Relaxed structures from a DFT study of a neutral In atom on Si's site in H-covered Si(110)

They can include metastable forms, forms that only their symmetry keeps from distorting, and reference structures, such as a clean host or a free molecule. Many lattices were held, and may come from another functional. Learned potentials proposed many of the starting structures, and made any amorphous part.

A slab (24 H, 1 In and 107 Si atoms, net moment 1 μB), relaxed in r2SCAN+rVV10 with the first 24 atoms held:
132
Lattice="11.5311 0 0 0 10.8716 0 0 0 30" pbc="T T F"
H 0 0.499 6
H 3.844 0.499 6
H 7.687 0.499 6
H 1.922 3.578 6
H 5.766 3.578 6
H 9.609 3.578 6
H 0 5.934 6
H 3.844 5.934 6
H 7.687 5.934 6
H 1.922 9.014 6
H 5.766 9.014 6
H 9.609 9.014 6
Si 0 1.359 7.217
Si 3.844 1.359 7.217
Si 7.687 1.359 7.217
Si 1.922 2.718 7.217
Si 5.766 2.718 7.217
Si 9.609 2.718 7.217
Si 0 6.795 7.217
Si 3.844 6.795 7.217
Si 7.687 6.795 7.217
Si 1.922 8.154 7.217
Si 5.766 8.154 7.217
Si 9.609 8.154 7.217
Si 0 -0.001 9.128
Si 7.687 -0.001 9.129
Si 1.922 4.078 9.128
Si 5.766 4.077 9.129
Si 9.609 4.078 9.128
Si 0 5.435 9.128
Si 3.844 5.434 9.128
Si 7.687 5.434 9.128
Si 1.922 9.514 9.128
Si 5.766 9.513 9.128
Si 9.609 9.514 9.128
Si 3.844 10.87 9.129
Si 0 1.359 11.045
Si 3.844 1.359 11.047
Si 7.687 1.359 11.047
Si 1.922 2.717 11.044
Si 5.766 2.717 11.048
Si 9.61 2.717 11.045
Si 0 6.794 11.046
Si 3.844 6.794 11.044
Si 7.687 6.794 11.044
Si 1.922 8.153 11.044
Si 5.766 8.153 11.046
Si 9.609 8.153 11.044
Si 0.001 -0.001 12.964
Si 3.844 0 12.968
Si 7.688 0 12.968
Si 1.923 4.075 12.965
Si 5.766 4.074 12.969
Si 9.609 4.075 12.965
Si 0.001 5.435 12.966
Si 3.845 5.435 12.964
Si 7.687 5.435 12.964
Si 1.923 9.511 12.964
Si 5.766 9.512 12.966
Si 9.61 9.511 12.964
Si 0.001 1.359 14.883
Si 3.847 1.356 14.892
Si 7.687 1.356 14.892
Si 1.925 2.715 14.885
Si 5.767 2.718 14.894
Si 9.609 2.715 14.885
Si 0.001 6.793 14.886
Si 3.846 6.792 14.884
Si 7.687 6.792 14.884
Si 1.924 8.152 14.884
Si 5.766 8.153 14.886
Si 9.609 8.152 14.884
Si 0.001 0.001 16.801
Si 3.847 0.001 16.819
Si 7.686 0.001 16.818
Si 1.927 4.07 16.807
Si 5.767 4.065 16.824
Si 9.607 4.071 16.806
Si 0.001 5.425 16.8
Si 3.848 5.432 16.803
Si 7.686 5.432 16.803
Si 1.921 9.512 16.803
Si 5.767 9.511 16.807
Si 9.612 9.513 16.803
Si 0.002 1.357 18.721
Si 3.855 1.358 18.745
Si 7.68 1.358 18.744
Si 1.929 2.711 18.726
Si 9.605 2.711 18.726
Si 0.002 6.771 18.725
Si 3.841 6.796 18.718
Si 7.694 6.796 18.717
Si 1.915 8.143 18.714
Si 9.62 8.143 18.713
Si 5.767 8.152 18.726
Si 5.767 2.737 18.77
Si 1.944 4.064 20.645
Si 9.591 4.064 20.644
Si 0.002 5.406 20.644
Si 3.861 5.443 20.632
Si 7.675 5.444 20.632
Si 1.918 9.491 20.633
Si 9.617 9.491 20.633
Si 0.002 10.865 20.633
Si 5.768 4.075 20.702
Si 5.767 9.5 20.652
Si 3.839 10.863 20.659
Si 7.696 10.862 20.657
Si 0.002 1.355 22.538
Si 1.929 2.694 22.549
Si 9.608 2.694 22.549
Si 0.002 6.777 22.543
Si 3.841 6.799 22.549
Si 7.694 6.799 22.549
Si 1.914 8.129 22.545
Si 9.622 8.129 22.544
Si 3.74 1.21 22.645
Si 7.797 1.209 22.643
Si 5.768 8.136 22.562
In 5.77 2.823 22.983
H 3.472 0.236 23.748
H 8.063 0.235 23.747
H 0.002 0.485 23.752
H 1.906 3.563 23.764
H 9.629 3.563 23.764
H 0.002 5.913 23.762
H 3.829 5.92 23.756
H 7.707 5.921 23.756
H 1.886 8.996 23.76
H 5.767 9.018 23.769
H 9.649 8.996 23.759
H 5.772 3.803 24.404

A slab (24 H, 1 In and 107 Si atoms, net moment 1 μB), relaxed in r2SCAN+rVV10 with the first 24 atoms held:
132
Lattice="11.5311 0 0 0 10.8716 0 0 0 30" pbc="T T F"
H 0 0.499 6
H 3.844 0.499 6
H 7.687 0.499 6
H 1.922 3.578 6
H 5.766 3.578 6
H 9.609 3.578 6
H 0 5.934 6
H 3.844 5.934 6
H 7.687 5.934 6
H 1.922 9.014 6
H 5.766 9.014 6
H 9.609 9.014 6
Si 0 1.359 7.217
Si 3.844 1.359 7.217
Si 7.687 1.359 7.217
Si 1.922 2.718 7.217
Si 5.766 2.718 7.217
Si 9.609 2.718 7.217
Si 0 6.795 7.217
Si 3.844 6.795 7.217
Si 7.687 6.795 7.217
Si 1.922 8.154 7.217
Si 5.766 8.154 7.217
Si 9.609 8.154 7.217
Si 0 -0.001 9.128
Si 1.922 4.078 9.129
Si 5.765 4.078 9.126
Si 9.609 4.078 9.129
Si 0 5.435 9.128
Si 3.844 5.435 9.129
Si 7.687 5.435 9.129
Si 1.921 9.514 9.127
Si 5.765 9.513 9.128
Si 9.609 9.514 9.127
Si 3.843 10.87 9.128
Si 7.687 10.87 9.128
Si 0 1.359 11.046
Si 3.844 1.359 11.045
Si 7.686 1.359 11.045
Si 1.923 2.717 11.045
Si 5.765 2.718 11.041
Si 9.608 2.717 11.045
Si 0 6.794 11.046
Si 3.844 6.796 11.047
Si 7.687 6.796 11.047
Si 1.921 8.153 11.044
Si 5.765 8.154 11.047
Si 9.609 8.153 11.044
Si 0 0 12.966
Si 3.843 0.001 12.966
Si 7.687 0.001 12.966
Si 1.925 4.076 12.966
Si 5.765 4.076 12.959
Si 9.606 4.076 12.965
Si 0 5.43 12.963
Si 3.845 5.438 12.969
Si 7.686 5.438 12.969
Si 1.921 9.511 12.964
Si 5.765 9.512 12.968
Si 9.609 9.511 12.964
Si -0.001 1.369 14.879
Si 3.846 1.358 14.888
Si 7.685 1.358 14.888
Si 1.926 2.72 14.888
Si 5.765 2.724 14.88
Si 9.605 2.721 14.888
Si -0.001 6.785 14.885
Si 3.845 6.793 14.896
Si 7.686 6.792 14.897
Si 1.916 8.147 14.881
Si 9.614 8.147 14.88
Si 5.765 8.154 14.89
Si -0.001 0.023 16.802
Si 1.925 4.078 16.81
Si 5.765 4.06 16.813
Si 9.604 4.078 16.81
Si -0.001 5.431 16.809
Si 3.848 5.434 16.82
Si 7.682 5.434 16.821
Si 1.903 9.512 16.793
Si 5.765 9.512 16.812
Si 9.627 9.512 16.794
Si 3.83 10.858 16.801
Si 7.7 10.858 16.801
Si 3.841 1.341 18.716
Si 7.687 1.341 18.716
Si 11.529 1.385 18.727
Si 1.936 2.731 18.737
Si 5.764 2.67 18.693
Si 9.592 2.731 18.737
Si -0.001 6.777 18.736
Si 3.83 6.808 18.733
Si 7.698 6.808 18.734
Si 1.905 8.166 18.717
Si 5.764 8.157 18.733
Si 9.624 8.166 18.717
Si 3.84 0.001 20.647
Si 7.687 0 20.647
Si 11.529 0.025 20.638
Si 1.91 9.522 20.636
Si 5.764 9.515 20.646
Si 9.618 9.522 20.637
Si 1.933 4.072 20.673
Si 9.595 4.073 20.673
Si 11.53 5.423 20.665
Si 3.741 5.557 20.696
Si 7.787 5.558 20.696
In 5.764 3.965 20.9
Si 11.528 1.383 22.556
Si 1.946 2.688 22.574
Si 9.58 2.689 22.574
Si 11.529 6.811 22.558
Si 3.801 6.891 22.606
Si 7.727 6.892 22.607
Si 1.874 8.216 22.585
Si 5.764 8.186 22.579
Si 9.654 8.216 22.586
Si 3.787 1.222 22.656
Si 7.739 1.222 22.655
Si 5.763 2.433 22.938
H 3.51 0.235 23.745
H 8.016 0.236 23.745
H 11.528 0.497 23.758
H 1.935 3.561 23.788
H 9.59 3.562 23.788
H 3.798 5.99 23.798
H 7.729 5.99 23.799
H 11.529 5.955 23.783
H 1.772 9.12 23.769
H 5.763 9.096 23.765
H 9.756 9.12 23.77
H 5.763 3.116 24.267

A slab (24 H, 1 In and 107 Si atoms, net moment 1 μB), relaxed in r2SCAN+rVV10 with the first 24 atoms held:
132
Lattice="11.5311 0 0 0 10.8716 0 0 0 30" pbc="T T F"
H 0 0.499 6
H 3.844 0.499 6
H 7.687 0.499 6
H 1.922 3.578 6
H 5.766 3.578 6
H 9.609 3.578 6
H 0 5.934 6
H 3.844 5.934 6
H 7.687 5.934 6
H 1.922 9.014 6
H 5.766 9.014 6
H 9.609 9.014 6
Si 0 1.359 7.217
Si 3.844 1.359 7.217
Si 7.687 1.359 7.217
Si 1.922 2.718 7.217
Si 5.766 2.718 7.217
Si 9.609 2.718 7.217
Si 0 6.795 7.217
Si 3.844 6.795 7.217
Si 7.687 6.795 7.217
Si 1.922 8.154 7.217
Si 5.766 8.154 7.217
Si 9.609 8.154 7.217
Si 0 0 9.129
Si 1.923 4.079 9.129
Si 5.766 4.08 9.119
Si 9.608 4.079 9.129
Si 0 5.435 9.129
Si 3.844 5.437 9.129
Si 7.688 5.437 9.129
Si 1.921 9.513 9.129
Si 5.765 9.512 9.13
Si 9.61 9.513 9.129
Si 3.843 10.869 9.129
Si 7.687 10.869 9.129
Si 0 1.365 11.045
Si 3.845 1.357 11.046
Si 7.686 1.357 11.046
Si 1.925 2.717 11.045
Si 5.766 2.718 11.028
Si 9.606 2.717 11.046
Si -0.001 6.794 11.049
Si 3.842 6.796 11.049
Si 7.688 6.796 11.049
Si 1.92 8.155 11.048
Si 9.61 8.155 11.048
Si 5.765 8.154 11.052
Si 5.765 4.071 12.94
Si -0.001 0.012 12.967
Si 3.842 0.004 12.973
Si 7.687 0.004 12.974
Si 1.924 4.07 12.969
Si 9.604 4.07 12.97
Si 3.843 5.436 12.971
Si 7.686 5.436 12.971
Si 11.53 5.422 12.961
Si 1.915 9.52 12.965
Si 5.764 9.515 12.973
Si 9.614 9.52 12.965
Si 3.844 1.36 14.899
Si 7.684 1.359 14.899
Si 11.529 1.357 14.898
Si 1.922 2.717 14.896
Si 5.764 2.732 14.862
Si 9.606 2.717 14.897
Si 3.828 6.812 14.884
Si 7.701 6.812 14.884
Si 11.529 6.77 14.884
Si 1.899 8.151 14.876
Si 5.764 8.157 14.897
Si 9.629 8.152 14.876
Si 5.764 4.153 16.706
Si 11.529 0.002 16.824
Si 1.929 4.073 16.82
Si 9.599 4.074 16.82
Si 11.529 5.427 16.821
Si 3.833 5.464 16.805
Si 7.694 5.465 16.805
Si 1.904 9.482 16.809
Si 5.763 9.505 16.824
Si 9.623 9.482 16.809
Si 3.821 10.845 16.806
Si 7.705 10.845 16.807
Si 3.718 1.25 18.746
Si 7.81 1.25 18.747
Si 11.53 1.368 18.746
Si 1.916 2.724 18.75
Si 11.529 6.779 18.749
Si 5.763 8.152 18.749
Si 9.612 2.724 18.75
In 5.764 2.768 18.822
Si 3.85 6.78 18.763
Si 7.676 6.781 18.763
Si 1.922 8.144 18.754
Si 9.605 8.144 18.755
Si 11.529 0.003 20.662
Si 1.934 4.078 20.678
Si 9.594 4.078 20.679
Si 11.529 5.422 20.671
Si 3.831 5.482 20.736
Si 7.697 5.481 20.736
Si 1.898 9.483 20.694
Si 5.763 9.51 20.665
Si 9.63 9.483 20.694
Si 3.817 10.842 20.685
Si 7.71 10.842 20.686
Si 5.764 4.177 20.914
Si -0.001 1.365 22.574
Si 3.841 1.357 22.586
Si 7.686 1.357 22.587
Si 1.923 2.702 22.58
Si 9.606 2.7 22.58
Si 11.53 6.763 22.601
Si 3.815 6.862 22.629
Si 7.712 6.863 22.628
Si 1.875 8.159 22.628
Si 5.764 8.174 22.595
Si 9.653 8.159 22.628
Si 5.764 2.704 22.725
H 0 0.489 23.785
H 3.797 0.467 23.788
H 7.73 0.467 23.788
H 1.919 3.574 23.794
H 9.61 3.572 23.794
H -0.001 5.87 23.8
H 3.837 5.972 23.83
H 7.691 5.972 23.829
H 1.808 9.063 23.816
H 5.764 9.081 23.784
H 9.721 9.062 23.816
H 5.763 3.364 24.067

A slab (24 H, 1 In and 107 Si atoms, net moment 1 μB), relaxed in r2SCAN+rVV10 with the first 24 atoms held:
132
Lattice="11.5311 0 0 0 10.8716 0 0 0 30" pbc="T T F"
H 0 0.499 6
H 3.844 0.499 6
H 7.687 0.499 6
H 1.922 3.578 6
H 5.766 3.578 6
H 9.609 3.578 6
H 0 5.934 6
H 3.844 5.934 6
H 7.687 5.934 6
H 1.922 9.014 6
H 5.766 9.014 6
H 9.609 9.014 6
Si 0 1.359 7.217
Si 3.844 1.359 7.217
Si 7.687 1.359 7.217
Si 1.922 2.718 7.217
Si 5.766 2.718 7.217
Si 9.609 2.718 7.217
Si 0 6.795 7.217
Si 3.844 6.795 7.217
Si 7.687 6.795 7.217
Si 1.922 8.154 7.217
Si 5.766 8.154 7.217
Si 9.609 8.154 7.217
Si 0 0.001 9.132
Si 1.925 4.078 9.129
Si 5.766 4.081 9.112
Si 9.606 4.078 9.128
Si 0 5.429 9.125
Si 3.844 5.438 9.13
Si 7.687 5.438 9.131
Si 1.92 9.512 9.13
Si 5.765 9.512 9.133
Si 9.61 9.512 9.13
Si 3.842 10.87 9.13
Si 7.688 10.87 9.131
Si 0 1.374 11.043
Si 3.845 1.359 11.049
Si 7.686 1.359 11.049
Si 1.926 2.724 11.049
Si 5.766 2.723 11.017
Si 9.605 2.724 11.049
Si 0 6.78 11.046
Si 1.914 8.145 11.043
Si 9.617 8.145 11.043
Si 3.843 6.793 11.056
Si 7.688 6.793 11.056
Si 5.766 8.153 11.055
Si 5.765 4.064 12.932
Si 0 0.025 12.964
Si 1.923 4.076 12.976
Si 9.608 4.076 12.977
Si 0 5.436 12.978
Si 3.844 5.435 12.98
Si 7.686 5.435 12.98
Si 1.899 9.514 12.954
Si 5.765 9.51 12.979
Si 9.632 9.514 12.954
Si 3.827 10.854 12.961
Si 7.703 10.853 12.961
Si 5.765 2.636 14.768
Si 3.833 1.329 14.88
Si 7.697 1.329 14.88
Si 0 1.365 14.904
Si 1.93 2.722 14.902
Si 9.601 2.721 14.902
Si 0 6.793 14.905
Si 3.82 6.822 14.888
Si 7.71 6.821 14.888
Si 1.905 8.185 14.888
Si 5.765 8.157 14.906
Si 9.626 8.185 14.887
Si 0 0.011 16.834
Si 3.851 0.01 16.837
Si 7.68 0.01 16.837
Si 1.911 4.076 16.831
Si 9.62 4.076 16.831
Si 0 5.432 16.83
Si 3.715 5.545 16.83
Si 7.816 5.545 16.83
Si 1.923 9.517 16.837
Si 5.765 9.51 16.831
Si 9.607 9.517 16.837
In 5.765 4.048 16.853
Si 3.835 1.325 18.797
Si 7.697 1.324 18.797
Si 0 1.364 18.763
Si 1.932 2.716 18.757
Si 9.6 2.716 18.757
Si 0 6.791 18.756
Si 3.824 6.818 18.775
Si 7.708 6.818 18.775
Si 1.906 8.18 18.784
Si 5.766 8.156 18.754
Si 9.626 8.181 18.784
Si 5.766 2.634 18.934
Si 0 0.024 20.702
Si 1.925 4.073 20.676
Si 9.607 4.074 20.676
Si 0 5.427 20.674
Si 3.847 5.429 20.682
Si 7.685 5.429 20.681
Si 1.896 9.508 20.718
Si 5.766 9.507 20.68
Si 9.636 9.508 20.718
Si 3.825 10.845 20.709
Si 7.707 10.845 20.71
Si 5.766 4.058 20.78
Si 0 1.393 22.607
Si 3.84 1.358 22.612
Si 7.692 1.358 22.612
Si 1.93 2.719 22.594
Si 9.601 2.719 22.594
Si 0.001 6.765 22.602
Si 3.841 6.798 22.59
Si 7.691 6.798 22.59
Si 1.907 8.121 22.611
Si 5.766 8.136 22.586
Si 9.625 8.121 22.612
Si 5.766 2.7 22.691
H 0 0.514 23.816
H 3.8 0.484 23.825
H 7.732 0.485 23.825
H 1.941 3.604 23.799
H 9.591 3.604 23.798
H 0.001 5.873 23.801
H 3.851 5.921 23.801
H 7.681 5.921 23.801
H 1.902 8.985 23.831
H 5.766 9.012 23.798
H 9.63 8.985 23.831
H 5.766 3.48 23.966

A slab (24 H, 1 In and 107 Si atoms, net moment 1 μB), relaxed in r2SCAN+rVV10 with the first 24 atoms held:
132
Lattice="11.5311 0 0 0 10.8716 0 0 0 30" pbc="T T F"
H 0 0.499 6
H 3.844 0.499 6
H 7.687 0.499 6
H 1.922 3.578 6
H 5.766 3.578 6
H 9.609 3.578 6
H 0 5.934 6
H 3.844 5.934 6
H 7.687 5.934 6
H 1.922 9.014 6
H 5.766 9.014 6
H 9.609 9.014 6
Si 0 1.359 7.217
Si 3.844 1.359 7.217
Si 7.687 1.359 7.217
Si 1.922 2.718 7.217
Si 5.766 2.718 7.217
Si 9.609 2.718 7.217
Si 0 6.795 7.217
Si 3.844 6.795 7.217
Si 7.687 6.795 7.217
Si 1.922 8.154 7.217
Si 5.766 8.154 7.217
Si 9.609 8.154 7.217
Si 0 0.02 9.133
Si 1.922 4.079 9.134
Si 5.765 4.072 9.107
Si 9.609 4.079 9.134
Si 0 5.439 9.137
Si 3.843 5.438 9.138
Si 7.687 5.438 9.137
Si 1.902 9.517 9.121
Si 5.765 9.512 9.135
Si 9.629 9.517 9.121
Si 3.827 10.854 9.121
Si 7.704 10.854 9.121
Si 5.765 2.64 10.938
Si 3.834 1.333 11.034
Si 7.696 1.333 11.034
Si 3.821 6.824 11.046
Si 7.71 6.823 11.046
Si 1.904 8.184 11.049
Si 9.626 8.184 11.048
Si 0 1.373 11.063
Si 1.931 2.726 11.061
Si 9.599 2.726 11.06
Si 0 6.795 11.064
Si 5.765 8.16 11.062
Si 0 0.018 12.992
Si 3.85 0.014 12.99
Si 7.681 0.014 12.99
Si 1.911 4.081 12.991
In 5.765 4.059 13.009
Si 9.62 4.081 12.99
Si 0 5.437 12.992
Si 3.714 5.552 12.993
Si 7.817 5.551 12.993
Si 1.922 9.522 12.993
Si 5.765 9.514 12.988
Si 9.609 9.522 12.993
Si 3.833 1.332 14.949
Si 7.698 1.332 14.949
Si 0 1.37 14.923
Si 1.93 2.726 14.92
Si 9.601 2.726 14.921
Si 0 6.798 14.92
Si 3.82 6.826 14.937
Si 7.711 6.826 14.937
Si 1.905 8.19 14.942
Si 5.766 8.162 14.915
Si 9.626 8.189 14.942
Si 5.766 2.638 15.084
Si 1.924 4.08 16.846
Si 9.608 4.08 16.847
Si 0 5.439 16.846
Si 3.845 5.439 16.847
Si 7.686 5.439 16.846
Si 5.766 9.512 16.844
Si 0 0.028 16.863
Si 5.766 4.068 16.916
Si 1.9 9.517 16.877
Si 9.632 9.517 16.876
Si 3.828 10.857 16.867
Si 7.703 10.857 16.867
Si 0.001 1.378 18.782
Si 3.846 1.364 18.779
Si 7.686 1.364 18.779
Si 1.927 2.728 18.774
Si 5.766 2.731 18.836
Si 9.605 2.728 18.775
Si 0.001 6.781 18.78
Si 3.845 6.793 18.773
Si 7.687 6.793 18.773
Si 1.915 8.145 18.785
Si 9.617 8.145 18.785
Si 5.766 8.155 18.768
Si 0.001 0.005 20.693
Si 3.842 0.002 20.696
Si 7.69 0.001 20.696
Si 1.928 4.079 20.699
Si 9.605 4.079 20.699
Si 0.001 5.429 20.701
Si 3.846 5.441 20.703
Si 7.687 5.442 20.703
Si 1.92 9.514 20.698
Si 5.766 9.516 20.687
Si 9.612 9.514 20.698
Si 5.767 4.08 20.753
Si 0.001 1.369 22.604
Si 3.844 1.36 22.613
Si 7.69 1.36 22.613
Si 1.926 2.707 22.605
Si 9.608 2.706 22.605
Si 0 6.803 22.606
Si 3.842 6.815 22.607
Si 7.689 6.815 22.607
Si 1.917 8.15 22.609
Si 5.766 8.154 22.6
Si 9.614 8.151 22.609
Si 5.768 2.7 22.65
H 0.001 0.496 23.817
H 3.828 0.481 23.821
H 7.706 0.48 23.821
H 1.923 3.58 23.818
H 9.61 3.58 23.818
H 0 5.933 23.821
H 3.847 5.942 23.821
H 7.685 5.942 23.82
H 1.911 9.021 23.824
H 5.766 9.033 23.81
H 9.621 9.021 23.824
H 5.767 3.535 23.89

A slab (23 H, 1 In and 107 Si atoms), relaxed in r2SCAN+rVV10 with the first 24 atoms held:
131
Lattice="11.5311 0 0 0 10.8716 0 0 0 30" pbc="T T F"
H 0 0.499 6
H 3.844 0.499 6
H 7.687 0.499 6
H 1.922 3.578 6
H 5.766 3.578 6
H 9.609 3.578 6
H 0 5.934 6
H 3.844 5.934 6
H 7.687 5.934 6
H 1.922 9.014 6
H 5.766 9.014 6
H 9.609 9.014 6
Si 0 1.359 7.217
Si 3.844 1.359 7.217
Si 7.687 1.359 7.217
Si 1.922 2.718 7.217
Si 5.766 2.718 7.217
Si 9.609 2.718 7.217
Si 0 6.795 7.217
Si 3.844 6.795 7.217
Si 7.687 6.795 7.217
Si 1.922 8.154 7.217
Si 5.766 8.154 7.217
Si 9.609 8.154 7.217
Si 3.844 -0.001 9.13
Si 7.687 -0.001 9.13
Si 1.922 4.078 9.128
Si 5.765 4.077 9.128
Si 9.609 4.078 9.128
Si 0 5.434 9.128
Si 3.844 5.434 9.128
Si 7.687 5.434 9.128
Si 1.922 9.514 9.128
Si 5.766 9.513 9.129
Si 9.609 9.514 9.128
Si 0 10.87 9.127
Si 0 1.359 11.044
Si 3.844 1.358 11.049
Si 7.687 1.359 11.049
Si 1.922 2.717 11.044
Si 5.765 2.716 11.046
Si 9.609 2.717 11.044
Si 0 6.794 11.045
Si 3.844 6.795 11.045
Si 7.687 6.795 11.044
Si 1.922 8.152 11.043
Si 5.766 8.153 11.047
Si 9.609 8.152 11.043
Si 1.923 4.077 12.964
Si 5.765 4.075 12.965
Si 9.608 4.077 12.964
Si 0 5.435 12.964
Si 3.844 5.436 12.964
Si 7.686 5.435 12.964
Si 1.921 9.511 12.963
Si 5.765 9.511 12.968
Si 9.609 9.511 12.962
Si 0 10.87 12.962
Si 3.844 10.869 12.97
Si 7.687 10.869 12.97
Si 0 1.362 14.878
Si 3.845 1.355 14.894
Si 7.685 1.355 14.893
Si 1.925 2.715 14.881
Si 5.765 2.714 14.883
Si 9.605 2.714 14.88
Si 0 6.793 14.884
Si 3.845 6.793 14.884
Si 7.686 6.794 14.883
Si 1.923 8.153 14.883
Si 5.765 8.155 14.891
Si 9.608 8.153 14.882
Si 0 0.004 16.794
Si 3.845 0.003 16.824
Si 7.685 0.003 16.824
Si 1.926 4.069 16.802
Si 5.765 4.069 16.804
Si 9.604 4.069 16.802
Si -0.001 5.418 16.793
Si 3.846 5.433 16.802
Si 7.684 5.433 16.802
Si 1.919 9.517 16.799
Si 5.765 9.515 16.812
Si 9.612 9.518 16.798
Si 0 1.35 18.721
Si 1.922 2.708 18.722
Si 5.766 2.727 18.74
Si 9.609 2.708 18.722
Si -0.001 6.769 18.71
Si 3.837 6.809 18.709
Si 7.693 6.809 18.709
Si 1.906 8.141 18.7
Si 9.623 8.141 18.699
Si 5.765 8.165 18.736
Si 3.846 1.358 18.756
Si 7.685 1.358 18.756
Si 1.932 4.064 20.636
Si 9.599 4.064 20.637
Si 5.766 4.151 20.623
Si -0.001 5.409 20.632
Si 3.829 5.457 20.62
Si 7.701 5.457 20.62
Si 1.906 9.476 20.626
Si 9.625 9.476 20.626
Si 0 10.855 20.634
Si 5.765 9.523 20.666
Si 3.811 10.85 20.671
Si 7.719 10.85 20.671
Si 0 1.362 22.533
In 5.765 2.427 22.503
Si 1.874 2.705 22.549
Si 9.656 2.705 22.55
Si 0 6.766 22.542
Si 3.84 6.8 22.543
Si 7.69 6.8 22.542
Si 1.907 8.121 22.547
Si 9.624 8.122 22.547
Si 5.765 8.138 22.56
Si 3.608 1.191 22.69
Si 7.923 1.19 22.69
H 3.852 5.897 23.738
H 7.679 5.898 23.737
H 3.407 0.225 23.808
H 8.124 0.224 23.808
H 0 0.504 23.757
H 1.858 3.573 23.766
H 9.672 3.573 23.767
H -0.001 5.895 23.756
H 1.879 8.994 23.759
H 5.766 9.001 23.782
H 9.652 8.994 23.758
